Relaxed structures: Fm-3m Ir(111) on P63/mmc Hf(0001)

4 cells of Ir(111) on 3 of Hf(0001), with [1-10] along [1-100]; the film is strained by +1.7% and +1.7% in the plane and −0.7% along its normal. The learned potential PET-MAD placed the film on the substrate, for up to three pairs of terminations. DFT then relaxed up to 6 Å on each side of the interface, with the rest of the substrate held and the rest of the film rigid, and the same atoms of each slab alone.

The strained slab of Fm-3m Ir(111) alone (Ir24), relaxed in r2SCAN+rVV10:
24
Lattice="0 5.5126 0 -4.7741 -2.7563 0 0 0 24" pbc="T T F"
Ir -3.176 -0.034 6.577
Ir -0.789 1.344 6.577
Ir -3.176 2.722 6.577
Ir -0.789 4.1 6.577
Ir -4.757 -0.014 8.72
Ir -2.37 1.364 8.72
Ir -4.757 2.743 8.72
Ir -2.37 4.121 8.72
Ir -3.959 -1.389 10.903
Ir -1.572 -0.01 10.903
Ir -3.959 1.368 10.903
Ir -1.572 2.746 10.903
Ir -3.167 -0.013 13.112
Ir -0.78 1.365 13.112
Ir -3.167 2.743 13.112
Ir -0.78 4.121 13.112
Ir -4.756 -0.015 15.298
Ir -2.369 1.363 15.298
Ir -4.756 2.741 15.298
Ir -2.369 4.119 15.298
Ir -3.959 -1.395 17.434
Ir -1.572 -0.016 17.434
Ir -3.959 1.362 17.434
Ir -1.572 2.74 17.434
